Relaxed point defects in Cs3Bi2I6Br3 (P-3m1)

Each is one defect in a periodic cell, named by the atoms that it adds and removes. Nearby atoms may have rearranged, and its site needn't be the most stable one. Unless it was free, the lattice is the bulk crystal's, which may come from another functional.

I in place of one Cs atom (Bi8Br12Cs11I25, charge -2), relaxed in r2SCAN+rVV10:
56
Lattice="0 0 10.1746 16.6282 0 0 8.3141 14.4005 0" pbc="T T T"
Cs 16.635 0.43 0.047
Cs 8.315 -0.001 0.086
Cs 12.786 7.014 0.058
Cs 20.41 6.991 0.075
Br 8.265 7.214 0.064
Br 10.431 10.746 0.093
Br 22.906 10.892 0.095
Br 14.545 10.974 0.141
Br 20.59 14.328 0.126
Br 6.419 3.491 0.16
Br 10.235 3.56 0.175
Br 18.739 10.972 0.168
Br 12.616 14.279 0.176
I 16.688 4.779 1.727
Bi 4.143 2.401 1.778
Bi 12.487 2.41 1.783
Bi 16.628 9.59 1.79
Bi 8.312 9.595 1.874
Cs 8.318 4.765 3.317
Cs 12.494 11.998 3.312
Cs 20.763 12.02 3.31
I 2.029 1.108 3.37
I 14.603 1.094 3.36
I 6.296 1.159 3.45
I 4.217 4.876 3.373
I 12.474 4.876 3.388
I 14.451 8.393 3.367
I 18.793 8.408 3.399
I 10.332 1.167 3.456
I 10.431 8.319 3.473
I 6.16 8.379 3.472
I 8.361 12.026 3.536
I 16.625 12.079 3.457
Cs 4.102 2.432 6.503
Cs 12.54 2.437 6.537
Cs 16.621 9.542 6.544
I 8.324 2.354 6.815
I 12.468 9.539 6.843
I 14.587 13.25 6.831
I 18.65 13.211 6.817
I 16.614 2.428 6.867
I 6.14 6.015 6.875
I 10.495 6.031 6.906
I 14.557 6.016 6.9
I 18.707 6.008 6.891
I 20.774 9.507 6.908
I 10.307 13.29 6.925
I 22.918 13.285 6.878
Cs 8.308 9.601 7.034
Bi 8.31 4.795 8.464
Bi 12.476 12.01 8.465
Bi 20.778 12.017 8.466
Bi 16.64 4.808 8.726
Br 2.652 3.269 9.597
Br 14.005 3.305 9.637
Br 16.626 7.832 9.643

I in place of one Bi atom (Bi7Br12Cs12I25, charge +2), relaxed in r2SCAN+rVV10:
56
Lattice="0 0 10.1746 16.6282 0 0 8.3141 14.4005 0" pbc="T T T"
Br 4.13 0.004 0.006
Br 12.492 0.017 0.011
Br 6.192 3.615 0.004
Br 10.426 3.635 0.004
Br 8.312 7.196 0.006
Cs 4.328 7.299 0.04
Br 10.405 10.8 0.007
Br 14.563 10.794 0.024
Br 18.713 10.795 0.015
Cs 8.323 14.196 0.049
Cs 12.285 7.287 0.074
Bi 4.129 2.401 1.795
Bi 12.465 2.405 1.811
Bi 8.317 9.601 1.832
Bi 16.636 9.59 1.803
Cs 16.625 4.801 3.167
I 6.265 1.168 3.325
I 10.325 1.169 3.31
Cs 8.308 4.819 3.267
Cs 12.449 11.983 3.276
I 16.658 12.045 3.35
Cs 20.801 11.987 3.268
I 1.986 1.208 3.409
I 14.618 1.175 3.395
I 4.127 4.858 3.408
I 12.51 4.858 3.441
I 14.514 8.333 3.398
I 18.764 8.336 3.399
I 6.186 8.371 3.43
I 10.449 8.377 3.443
I 8.327 12.054 3.454
I 8.286 2.342 6.756
I 16.453 2.389 6.847
I 6.137 6.016 6.793
I 10.455 6.024 6.806
I 18.685 5.981 6.839
I 12.492 9.497 6.807
I 20.751 9.526 6.794
I 14.601 13.224 6.761
I 18.66 13.234 6.752
I 10.344 13.264 6.8
I 22.936 13.276 6.814
Cs 4.226 2.352 6.902
Cs 12.342 2.366 6.91
I 14.496 6.1 6.929
Cs 8.312 9.607 6.913
Cs 16.636 9.716 6.917
Bi 8.298 4.795 8.396
I 16.592 4.819 8.42
Bi 12.478 12 8.396
Bi 20.779 12.012 8.397
Br 18.65 3.591 10.051
Br 14.584 3.69 10.124
Br 16.679 7.171 10.101
Cs 16.613 14.39 10.149
Br 22.862 10.803 10.173

I in place of one Bi atom (Bi7Br12Cs12I25, charge +1, atomic moments summing to 0.7 μB), relaxed in r2SCAN+rVV10:
56
Lattice="0 0 10.1746 16.6282 0 0 8.3141 14.4005 0" pbc="T T T"
Br 5.97 3.751 0.12
Br 8.218 7.19 0.093
Cs 12.059 7.174 0.137
Cs 4.398 7.494 0.129
Br 10.547 10.628 0.094
Br 6.349 10.898 0.113
Cs 8.26 0.045 0.204
Br 10.019 3.519 0.196
Cs 8.561 14.054 0.211
Br 18.921 11.341 0.291
Br 12.634 14.175 0.279
Bi 12.484 2.55 1.734
Bi 3.968 2.28 1.807
Bi 16.83 9.585 1.76
Bi 8.372 9.567 1.923
Cs 16.482 4.917 2.032
I 14.817 1.44 3.133
I 14.592 8.221 3.052
I 3.822 4.945 3.319
I 10.503 1.059 3.393
Cs 8.329 4.755 3.414
Cs 12.59 11.983 3.414
Cs 20.881 12.079 3.409
I 6.279 1.36 3.488
I 6.242 8.339 3.542
I 8.42 12.029 3.524
I 16.528 12.044 3.493
I 12.469 4.876 3.554
I 10.484 8.338 3.551
I 18.876 8.543 3.596
I 2.073 1.042 3.652
I 18.244 4.834 5.515
I 12.523 9.544 6.685
I 23.134 13.07 6.663
I 5.909 5.96 6.839
I 8.171 2.327 6.868
Cs 12.118 2.583 6.908
I 10.294 6.042 6.92
Cs 16.965 9.948 6.941
I 10.425 13.072 6.942
I 14.654 13.28 6.877
I 18.777 13.394 6.886
Cs 8.332 9.474 7.017
I 20.884 9.657 6.951
Cs 4.196 2.211 7.074
I 14.445 7.075 7.126
I 15.825 1.537 7.158
I 16.145 4.541 7.446
Bi 8.098 4.78 8.481
Bi 12.646 11.942 8.532
Bi 20.859 12.178 8.565
Br 13.915 4.1 9.842
Br 17.429 7.571 9.913
Br 12.901 0.295 9.958
Br 1.963 2.953 9.995
Br 14.882 10.778 10.011

Cs in place of one Br atom (Bi8Br11Cs13I24, charge +2), relaxed in r2SCAN+rVV10:
56
Lattice="0 0 10.1746 16.6282 0 0 8.3141 14.4005 0" pbc="T T T"
Br 12.471 -0.001 0
Br 14.591 3.544 0.043
Cs 12.471 6.818 0.041
Br 16.618 7.202 0.002
Cs 17.026 14.394 0.002
Br 10.336 3.545 0.06
Br 14.425 11.229 0.228
Br 10.509 11.256 0.229
Bi 12.469 2.373 1.844
Bi 8.354 9.658 1.751
Bi 16.585 9.655 1.759
Bi 4.152 2.88 2
I 2.066 1.189 3.27
I 6.229 1.181 3.273
I 10.457 8.305 3.312
I 14.483 8.311 3.324
I 6.206 8.494 3.348
Cs 20.783 12.057 3.316
I 10.327 1.151 3.436
I 14.612 1.155 3.441
Cs 8.431 4.814 3.377
Cs 16.509 4.825 3.373
I 18.729 8.488 3.362
I 8.38 12.08 3.441
I 16.57 12.081 3.44
I 12.477 4.827 3.477
I 4.176 5.265 3.506
Cs 12.467 11.778 3.581
Cs 4.156 2.628 6.596
I 8.241 2.315 6.739
I 16.689 2.331 6.729
I 12.42 9.134 6.677
I 20.776 9.578 6.687
I 18.645 13.25 6.734
I 22.929 13.256 6.741
I 10.421 5.891 6.814
I 14.527 5.923 6.808
Cs 8.193 9.584 6.793
Cs 16.745 9.584 6.795
Cs 12.476 2.345 6.856
I 6.172 6.099 6.852
I 18.775 6.106 6.863
I 10.395 13.234 6.902
I 14.559 13.207 6.903
Bi 12.465 11.525 8.176
Bi 20.787 12.029 8.327
Bi 8.27 4.743 8.419
Bi 16.666 4.753 8.413
Br 2.2 3.178 9.945
Br 6.116 3.162 9.954
Cs 20.783 7.586 10.127
Br 6.288 10.857 10.113
Br 18.659 10.853 10.119
Cs 4.163 0.007 10.171
Cs 16.232 0.007 10.173
Br 8.319 7.206 10.165

Cs in place of one Br atom (Bi8Br11Cs13I24, charge +1, atomic moments summing to 0.7 μB), relaxed in r2SCAN+rVV10:
56
Lattice="0 0 10.1746 16.6282 0 0 8.3141 14.4005 0" pbc="T T T"
Cs 16.239 0.006 0.002
Br 14.574 3.543 0.035
Br 10.363 3.553 0.034
Cs 12.472 6.871 0.017
Br 16.614 7.199 0.007
Br 20.784 14.398 0.003
Br 10.486 11.201 0.194
Br 14.46 11.205 0.185
Bi 16.565 9.665 1.748
Bi 12.467 2.389 1.834
Bi 8.374 9.658 1.75
Bi 4.154 2.744 2.028
I 2.041 1.099 3.283
I 6.27 1.077 3.263
I 10.451 8.312 3.342
I 14.486 8.319 3.332
Cs 20.781 12.022 3.323
I 14.595 1.148 3.435
I 10.328 1.166 3.43
Cs 8.376 4.833 3.385
Cs 16.561 4.846 3.386
I 4.106 5.333 3.446
I 6.225 8.473 3.358
I 18.723 8.492 3.357
I 12.484 4.838 3.463
I 8.361 12.066 3.456
I 16.593 12.072 3.452
Cs 12.47 11.748 3.64
Cs 4.148 2.661 6.535
I 8.248 2.323 6.736
I 16.669 2.345 6.711
I 12.484 9.07 6.739
I 20.78 9.567 6.704
I 22.929 13.242 6.749
I 18.662 13.253 6.735
Cs 12.479 2.379 6.847
I 10.408 5.902 6.797
I 14.531 5.922 6.809
I 6.179 6.087 6.822
Cs 8.249 9.56 6.783
Cs 16.693 9.566 6.782
I 18.773 6.099 6.858
I 14.589 13.289 6.885
I 10.363 13.351 6.915
Bi 12.465 11.665 8.148
Bi 20.788 12.013 8.338
Bi 8.254 4.743 8.42
Bi 16.685 4.746 8.425
Br 2.159 3.203 9.991
Br 6.136 3.226 9.988
Br 18.673 10.849 10.122
Br 22.889 10.85 10.141
Cs 4.161 0.008 10.171
Br 8.321 7.208 10.163
Cs 20.784 7.528 10.152
Cs 17.018 14.393 10.172

Cs in place of one I atom (Bi8Br12Cs13I23, charge +2), relaxed in r2SCAN+rVV10:
56
Lattice="0 0 10.1746 16.6282 0 0 8.3141 14.4005 0" pbc="T T T"
Br 6.283 10.795 0.01
Cs 8.407 14.042 0.015
Cs 16.695 14.374 0.04
Br 10.274 3.539 0.133
Br 6.28 3.553 0.07
Br 8.349 7.171 0.079
Br 10.448 10.777 0.086
Br 14.543 10.92 0.106
Br 12.503 14.391 0.054
Cs 12.204 7.343 0.245
Bi 12.509 2.371 1.73
Bi 16.673 9.58 1.708
Bi 4.306 2.308 1.935
Bi 8.334 9.585 1.887
Cs 16.81 4.689 2.982
I 14.814 1.195 3.113
I 18.824 8.16 3.114
Cs 20.876 11.959 3.284
I 6.43 1.056 3.425
I 10.522 1.102 3.433
Cs 8.364 4.785 3.361
I 12.553 4.82 3.445
I 14.555 8.316 3.398
Cs 12.497 11.949 3.352
I 16.782 11.931 3.418
I 2.107 1.134 3.483
I 4.251 4.797 3.487
I 6.203 8.341 3.467
I 10.436 8.356 3.544
I 8.357 12.038 3.492
I 16.149 2.729 6.549
Cs 14.126 6.284 6.502
I 18.289 6.227 6.601
I 20.766 9.533 6.724
I 8.309 2.326 6.811
I 12.481 9.547 6.843
I 14.631 13.231 6.824
I 18.668 13.232 6.796
I 22.931 13.305 6.756
Cs 4.314 2.315 6.852
I 6.126 6.001 6.865
I 10.477 6.008 6.877
Cs 8.314 9.61 6.918
I 10.341 13.31 6.858
Cs 12.221 2.203 7.017
Cs 16.712 9.914 6.986
Bi 20.843 11.987 8.345
Bi 8.276 4.763 8.472
Bi 12.486 12.058 8.463
Bi 16.836 4.687 8.638
Br 16.064 7.333 9.737
Br 14.18 4.02 9.792
Br 2.24 3.416 9.963
Br 18.73 10.78 10.149
Cs 4.502 7.352 10.168
Br 20.793 14.398 10.161

Cs in place of one I atom (Bi8Br12Cs13I23, charge +1, atomic moments summing to 0.7 μB), relaxed in r2SCAN+rVV10:
56
Lattice="0 0 10.1746 16.6282 0 0 8.3141 14.4005 0" pbc="T T T"
Br 6.296 10.792 0.001
Cs 8.5 14.147 0.01
Br 12.48 14.38 0.047
Br 2.288 3.424 0.072
Br 6.275 3.562 0.056
Br 8.35 7.173 0.078
Br 10.454 10.761 0.086
Br 14.568 11.006 0.14
Cs 16.671 14.383 0.103
Br 10.22 3.501 0.15
Cs 12.246 7.319 0.243
Bi 12.514 2.369 1.702
Bi 16.686 9.578 1.702
Bi 4.251 2.338 1.896
Bi 8.338 9.583 1.875
Cs 16.854 4.659 2.931
I 14.822 1.178 3.054
I 18.857 8.16 3.064
Cs 20.866 11.973 3.275
I 6.471 1.048 3.422
Cs 8.337 4.703 3.359
I 12.505 4.808 3.413
I 6.199 8.349 3.448
I 14.543 8.369 3.379
Cs 12.568 12.016 3.358
I 2.151 1.103 3.526
I 10.537 1.089 3.456
I 4.282 4.78 3.518
I 10.431 8.353 3.545
I 16.816 11.93 3.471
I 8.364 12.043 3.471
Cs 14.103 6.275 6.394
I 16.16 2.648 6.483
I 18.287 6.262 6.506
I 20.761 9.535 6.727
I 8.293 2.332 6.819
I 18.66 13.238 6.826
I 14.619 13.251 6.834
I 22.928 13.286 6.752
Cs 4.24 2.353 6.883
I 6.149 6.015 6.852
I 10.48 5.997 6.896
I 12.507 9.539 6.866
Cs 8.321 9.605 6.91
I 10.338 13.262 6.855
Cs 12.239 2.198 7.012
Cs 16.716 9.905 7.012
Bi 20.842 11.984 8.352
Bi 8.271 4.754 8.479
Bi 16.686 4.761 8.458
Bi 12.5 12.058 8.476
Br 14.102 3.961 9.835
Br 16.121 7.406 9.839
Cs 4.451 7.235 10.161
Br 18.73 10.821 10.156
Br 20.749 14.386 10.153

Bi in place of one Br atom (Bi9Br11Cs12I24, charge +2), relaxed in r2SCAN+rVV10:
56
Lattice="0 0 10.1746 16.6282 0 0 8.3141 14.4005 0" pbc="T T T"
Br 16.749 7.175 0.04
Bi 12.539 14.38 -0.001
Br 10.347 3.632 0.06
Br 18.713 3.906 0.069
Br 6.131 4.082 0.094
Cs 12.41 6.942 0.064
Br 22.811 10.877 0.08
Bi 4.16 2.751 1.576
Bi 12.476 2.415 1.831
Bi 8.212 9.526 1.847
Bi 16.683 9.534 1.829
I 2.209 0.472 2.381
I 6.188 0.598 2.468
Cs 12.47 11.466 2.999
Cs 8.348 4.792 3.289
Cs 16.581 4.845 3.25
I 10.364 8.151 3.309
I 14.628 1.134 3.394
I 10.336 1.158 3.426
I 14.54 8.221 3.359
I 6.088 8.269 3.35
I 18.81 8.341 3.38
Cs 20.787 11.995 3.358
I 12.517 4.821 3.495
I 16.557 11.952 3.526
I 8.373 11.903 3.6
I 4.107 4.738 3.739
I 12.28 9.709 6.345
I 16.614 2.501 6.582
I 8.286 2.441 6.663
I 6.257 6.165 6.742
I 20.787 9.561 6.747
I 18.646 13.235 6.721
Cs 12.487 2.407 6.813
I 10.525 6.096 6.808
I 14.435 6.228 6.843
I 18.717 6.178 6.794
I 22.946 13.231 6.759
Cs 8.214 9.569 6.924
Cs 16.716 9.594 6.872
Cs 4.18 2.896 7.101
I 14.501 13.787 7.727
I 10.524 13.933 7.807
Bi 8.381 4.891 8.325
Bi 16.547 4.9 8.314
Bi 20.779 12.011 8.351
Bi 12.466 11.606 8.567
Br 14.435 10.179 9.944
Br 12.465 0.062 10.114
Br 14.519 3.611 10.138
Br 8.238 7.262 10.103
Cs 20.743 7.405 10.125
Br 10.409 10.427 10.07
Cs 15.959 0.029 10.166
Cs 8.985 0.062 10.155
Br 18.66 10.873 10.168

Bi in place of one Br atom (Bi9Br11Cs12I24, charge +3, atomic moments summing to 0.7 μB), relaxed in r2SCAN+rVV10:
56
Lattice="0 0 10.1746 16.6282 0 0 8.3141 14.4005 0" pbc="T T T"
Br 16.778 7.172 0.045
Br 18.666 10.872 0.001
Br 10.333 3.633 0.067
Br 18.74 3.863 0.051
Br 6.092 4.076 0.111
Cs 12.418 6.891 0.09
Br 22.834 10.876 0.083
Bi 4.144 2.853 1.649
Bi 12.475 2.411 1.837
Bi 16.701 9.534 1.83
Bi 8.205 9.533 1.853
I 2.187 0.446 2.316
I 6.193 0.575 2.365
Cs 12.496 11.46 2.995
Cs 8.427 4.801 3.311
Cs 16.506 4.846 3.264
I 10.389 8.173 3.324
Cs 20.792 12.02 3.35
I 14.632 1.138 3.396
I 10.333 1.157 3.425
I 14.533 8.231 3.353
I 6.102 8.273 3.364
I 18.818 8.357 3.391
I 12.503 4.815 3.509
I 16.534 11.962 3.52
I 8.394 11.91 3.603
I 4.055 4.74 3.779
I 12.191 9.7 6.307
I 16.623 2.493 6.595
I 8.269 2.438 6.673
I 20.789 9.563 6.738
I 18.649 13.23 6.714
Cs 12.489 2.381 6.814
I 10.524 6.077 6.812
I 6.238 6.153 6.755
I 14.439 6.234 6.835
I 18.734 6.168 6.801
I 22.954 13.225 6.753
Cs 8.143 9.566 6.923
Cs 16.781 9.588 6.863
Cs 4.182 2.904 7.105
I 14.515 13.792 7.793
I 10.504 13.935 7.839
Bi 8.39 4.888 8.334
Bi 16.531 4.903 8.31
Bi 20.783 12.015 8.343
Bi 12.461 11.502 8.493
Br 14.424 10.164 9.906
Cs 9.035 0.054 10.145
Br 12.474 0.074 10.098
Cs 15.925 0.054 10.146
Br 14.533 3.629 10.149
Br 8.261 7.263 10.114
Cs 20.751 7.476 10.104
Br 10.445 10.469 10.094
Bi 12.515 14.369 10.161

Bi in place of one Br atom (Bi9Br11Cs12I24, charge +1, atomic moments summing to 0.7 μB), relaxed in r2SCAN+rVV10:
56
Lattice="0 0 10.1746 16.6282 0 0 8.3141 14.4005 0" pbc="T T T"
Cs 12.451 7.045 0.021
Br 16.745 7.17 0.041
Br 18.698 10.878 0.001
Br 10.358 3.646 0.066
Br 18.687 3.818 0.068
Br 22.802 10.905 0.094
Br 6.192 4.02 0.177
Bi 4.18 2.686 1.678
Bi 12.466 2.426 1.827
Bi 8.233 9.535 1.818
Bi 16.664 9.547 1.798
I 2.212 0.395 2.388
I 6.208 0.475 2.453
Cs 12.472 11.413 3.028
Cs 8.308 4.8 3.291
Cs 16.618 4.853 3.254
I 10.366 8.146 3.295
I 14.565 8.187 3.329
I 6.108 8.262 3.322
I 14.617 1.122 3.386
I 10.328 1.151 3.419
I 18.815 8.351 3.381
Cs 20.774 11.951 3.361
I 12.508 4.824 3.498
I 8.347 11.884 3.62
I 16.572 11.932 3.554
I 4.017 4.959 3.67
I 12.448 9.446 6.418
I 8.313 2.447 6.648
I 16.597 2.511 6.563
I 18.644 13.23 6.72
Cs 12.494 2.44 6.814
I 10.498 6.088 6.832
I 6.242 6.157 6.752
I 18.69 6.206 6.826
I 20.807 9.552 6.765
I 22.953 13.233 6.762
I 14.434 6.193 6.854
Cs 8.282 9.546 6.898
Cs 16.649 9.584 6.873
Cs 4.156 2.948 7.082
I 14.486 13.848 7.696
I 10.494 14.063 7.821
Bi 8.35 4.876 8.349
Bi 16.571 4.878 8.353
Bi 20.784 12.007 8.356
Bi 12.413 11.677 8.45
Br 14.483 10.342 9.983
Br 10.348 10.469 9.996
Cs 8.972 0.047 10.134
Br 12.457 0.089 10.084
Br 8.222 7.273 10.084
Cs 15.96 0.07 10.16
Br 14.489 3.629 10.157
Cs 20.721 7.32 10.165
Bi 12.562 14.375 10.172

Bi in place of one I atom (Bi9Br12Cs12I23, charge +2), relaxed in r2SCAN+rVV10:
56
Lattice="0 0 10.1746 16.6282 0 0 8.3141 14.4005 0" pbc="T T T"
Br 8.423 7.122 0.095
Br 10.521 10.705 0.098
Cs 8.279 0.035 0.169
Br 6.342 10.75 0.16
Br 10.011 3.456 0.475
Br 14.451 11.26 0.514
Cs 12.415 7.25 0.564
Bi 16.791 9.708 1.64
Bi 12.479 2.203 1.664
Bi 4.032 2.498 1.794
Bi 8.452 9.499 1.963
Cs 16.711 4.789 2.587
I 19.078 8.373 2.845
I 14.747 0.856 2.89
I 1.987 1.188 3.386
I 6.254 1.161 3.366
Cs 20.957 11.888 3.377
I 10.502 1.039 3.503
Cs 8.287 4.668 3.479
I 4.18 4.864 3.467
I 6.285 8.285 3.493
I 8.459 11.976 3.519
I 16.867 11.977 3.507
Cs 12.557 12.087 3.514
I 12.73 4.624 3.639
I 14.842 8.284 3.639
I 10.519 8.287 3.784
Bi 13.435 6.66 5.844
I 15.95 2.821 6.163
I 18.07 6.338 6.221
I 18.862 13.117 6.708
Cs 4.076 2.462 6.826
I 6.421 6.015 6.758
I 10.453 13.04 6.758
Cs 12.315 2.076 6.926
I 8.371 2.251 6.87
I 20.878 9.415 6.88
Cs 16.859 9.875 6.88
I 14.714 13.224 6.894
I 23.059 13.204 6.872
Cs 8.421 9.53 7.071
I 11 5.719 7.405
I 13.035 9.243 7.395
Bi 15.793 5.286 7.721
Bi 20.936 11.907 8.391
Bi 8.305 4.629 8.586
Bi 12.598 12.123 8.594
Br 16.12 7.52 9.849
Br 14.061 3.88 9.878
Br 4.028 0.104 10.013
Br 2.22 3.732 10.013
Br 18.433 11.073 10.025
Br 12.134 0.075 10.054
Br 6.192 3.601 10.073
Cs 4.506 7.015 10.088
Cs 8.567 14.026 10.13

Bi in place of one I atom (Bi9Br12Cs12I23, charge +4), loosely relaxed in r2SCAN+rVV10:
56
Lattice="0 0 10.1746 16.6282 0 0 8.3141 14.4005 0" pbc="T T T"
Br 10.229 3.052 0.01
Br 6.318 10.485 0.04
Cs 16.599 14.283 0.013
Cs 8.367 14.264 0.115
Br 8.5 6.945 0.273
Cs 12.373 7.574 0.295
Br 14.467 10.958 0.335
Br 21.129 14.215 0.266
Bi 16.83 9.747 1.713
Bi 12.51 2.169 1.785
Bi 8.274 9.543 1.788
Bi 4.113 2.317 1.861
Cs 16.851 4.685 2.911
I 11.851 4.963 3.067
Cs 8.063 4.585 3.244
I 18.935 8.323 3.158
I 6.305 1.074 3.295
I 14.808 8.024 3.341
I 8.248 12.036 3.322
Cs 12.517 12.161 3.283
I 4.16 4.796 3.36
Cs 20.919 11.968 3.421
I 10.446 1.007 3.454
I 2.027 1.159 3.512
I 6.317 8.272 3.494
I 16.728 11.956 3.522
I 14.653 1.387 3.613
I 10.568 8.846 3.947
Bi 12.607 7.022 5.193
I 14.76 4.918 6.153
I 8.335 2.34 6.669
Cs 17.083 9.581 6.716
I 10.43 12.932 6.657
Cs 4.346 2.328 6.806
I 18.831 5.874 6.812
I 6.42 6.045 6.789
I 20.926 9.514 6.786
I 14.664 13.193 6.861
I 18.76 13.184 6.874
I 23.048 13.258 6.872
Cs 12.307 2.121 7.113
I 13.313 9.257 7.145
Cs 8.291 9.587 7.071
I 10.826 5.875 7.357
Bi 20.924 11.964 8.356
Bi 8.259 4.583 8.532
Bi 16.683 4.894 8.538
Bi 12.52 12.043 8.477
Br 16.307 7.243 9.843
Br 18.568 3.382 10.019
Br 6.132 3.519 10.046
Br 12.248 14.356 10.039
Br 14.555 3.493 10.074
Br 18.6 10.924 10.116
Cs 4.541 7.103 10.157
Br 10.398 10.695 10.152

Bi in place of one I atom (Bi9Br12Cs12I23, charge +3, atomic moments summing to 0.7 μB), loosely relaxed in r2SCAN+rVV10:
56
Lattice="0 0 10.1746 16.6282 0 0 8.3141 14.4005 0" pbc="T T T"
Br 10.215 3.066 0.033
Br 6.297 10.47 0.002
Cs 16.627 14.238 0.081
Cs 8.354 14.328 0.079
Br 8.45 6.97 0.263
Cs 12.532 7.551 0.3
Br 14.445 11.017 0.343
Br 21.076 14.177 0.299
Bi 16.79 9.642 1.602
Bi 12.518 2.167 1.787
Bi 8.261 9.574 1.793
Bi 4.155 2.307 1.949
Cs 16.792 4.815 2.698
I 11.931 4.955 3.077
I 18.879 8.234 3.138
Cs 8.128 4.628 3.25
I 8.209 12.097 3.289
I 6.329 1.047 3.397
I 4.205 4.83 3.353
I 14.716 8.205 3.437
Cs 20.798 11.9 3.36
Cs 12.565 12.081 3.394
I 10.448 1.022 3.498
I 2.001 1.211 3.549
I 6.264 8.305 3.488
I 16.757 11.944 3.511
I 14.666 1.442 3.633
I 10.516 8.74 3.842
Bi 12.63 6.979 5.232
I 14.8 5.035 6.107
I 8.328 2.344 6.687
Cs 17.022 9.52 6.728
I 20.944 9.541 6.724
I 10.422 13.087 6.707
Cs 4.274 2.308 6.839
I 18.906 5.864 6.82
I 6.427 6.071 6.79
I 14.682 13.188 6.886
I 18.747 13.195 6.865
I 23.045 13.272 6.853
Cs 12.33 2.163 7.114
I 13.19 9.28 7.13
Cs 8.355 9.581 7.055
I 10.805 5.912 7.371
Bi 20.915 11.967 8.327
Bi 16.834 4.567 8.409
Bi 12.519 12.074 8.514
Bi 8.237 4.582 8.559
Br 16.362 7.468 9.897
Br 2.077 3.192 9.997
Br 6.125 3.463 10.034
Br 14.527 3.446 10.068
Cs 4.369 7.136 10.097
Br 10.397 10.668 10.13
Br 18.655 10.86 10.104
Br 12.309 14.294 10.169

Bi in place of one I atom (Bi9Br12Cs12I23, charge +1, atomic moments summing to 0.7 μB), relaxed in r2SCAN+rVV10:
56
Lattice="0 0 10.1746 16.6282 0 0 8.3141 14.4005 0" pbc="T T T"
Br 8.695 7.129 0.107
Br 10.45 10.896 0.099
Br 18.623 10.95 0.055
Br 21.04 14.235 0.062
Cs 16.607 14.294 0.088
Br 10.127 3.138 0.191
Br 14.497 11.123 0.214
Cs 12.435 7.521 0.306
Bi 4.153 2.528 1.765
Bi 16.612 9.606 1.78
Bi 12.428 2.216 1.86
Bi 8.389 9.559 1.878
Cs 16.624 4.743 2.635
I 18.861 8.188 2.99
I 2.005 1.245 3.246
I 6.324 1.138 3.288
Cs 8.332 4.726 3.286
I 12.395 4.786 3.344
Cs 20.825 11.863 3.268
I 8.29 12.091 3.345
I 14.709 1.217 3.405
I 6.205 8.329 3.387
Cs 12.499 12.073 3.357
I 10.433 0.934 3.54
I 14.534 8.35 3.478
I 4.209 4.823 3.623
I 16.745 11.912 3.592
I 10.437 8.411 3.684
I 17.396 6.403 6.044
Bi 14.309 6.09 6.372
I 8.355 2.41 6.719
I 22.905 13.013 6.698
I 10.346 13.203 6.689
I 6.618 6.218 6.77
I 20.5 9.389 6.771
I 14.581 13.368 6.784
Cs 12.542 2.039 6.927
I 16.568 2.288 6.865
Cs 4.157 2.417 6.887
I 18.668 13.262 6.938
I 12.612 9.544 6.984
Cs 8.482 9.662 6.994
I 11.245 5.742 7.197
Cs 16.543 10.005 7.151
Bi 16.208 4.797 8.359
Bi 20.799 11.849 8.396
Bi 12.479 12.133 8.435
Bi 8.517 4.732 8.491
Br 16.153 7.403 9.926
Br 4.07 0.235 10.021
Br 14.264 3.614 10.076
Br 6.342 3.861 10.095
Br 2.362 3.953 10.085
Cs 4.471 7.168 10.107
Br 6.319 10.557 10.081
Cs 8.303 14.218 10.112

Bi in place of one Cs atom (Bi9Br12Cs11I24, charge +4), relaxed in r2SCAN+rVV10:
56
Lattice="0 0 10.1746 16.6282 0 0 8.3141 14.4005 0" pbc="T T T"
Br 6.35 10.944 0.039
Cs 8.289 14.135 0.045
Br 10.548 3.996 0.086
Br 6.067 4.119 0.145
Cs 12.262 7.425 0.087
Cs 16.775 14.254 0.12
Br 20.425 14.305 0.099
Br 4.689 0.127 0.155
Br 14.717 10.555 0.169
Br 10.661 11.07 0.181
Br 16.015 6.518 0.508
Bi 4.271 2.447 1.477
Bi 16.787 9.307 1.621
Bi 12.463 2.246 1.713
Bi 8.494 9.722 1.778
I 18.667 4.558 3.05
I 19.104 7.484 2.997
I 14.513 0.875 3.237
I 1.827 1.573 3.216
Cs 8.495 5.035 3.175
I 13.12 4.851 3.341
I 6.35 8.38 3.29
I 17.177 11.671 3.286
Cs 21.071 11.911 3.297
I 10.612 8.393 3.377
Cs 12.619 11.909 3.39
I 10.268 1.442 3.451
I 6.202 1.734 3.491
I 8.59 12.134 3.524
I 14.845 8.357 3.859
Bi 15.793 5.496 4.761
I 16.233 2.779 6.122
I 6.185 5.932 6.603
I 10.414 5.977 6.563
I 20.868 9.6 6.575
I 14.675 13.248 6.634
I 18.205 6.345 6.713
Cs 8.33 9.621 6.739
I 12.375 9.623 6.843
I 18.689 13.215 6.752
Cs 12.254 2.286 6.862
Cs 4.393 2.427 6.86
I 22.955 13.36 6.857
I 10.442 13.474 6.9
Cs 16.647 9.913 6.995
I 8.311 2.25 7.11
I 14.168 6.069 7.123
Bi 8.394 4.907 8.332
Bi 20.851 11.981 8.292
Bi 12.544 12.083 8.317
Bi 16.489 4.582 8.647
Br 2.027 2.983 9.501
Br 14.603 2.828 9.738
Br 8.499 7.498 9.949
Cs 4.749 7.55 9.887
Br 18.783 10.207 10.003
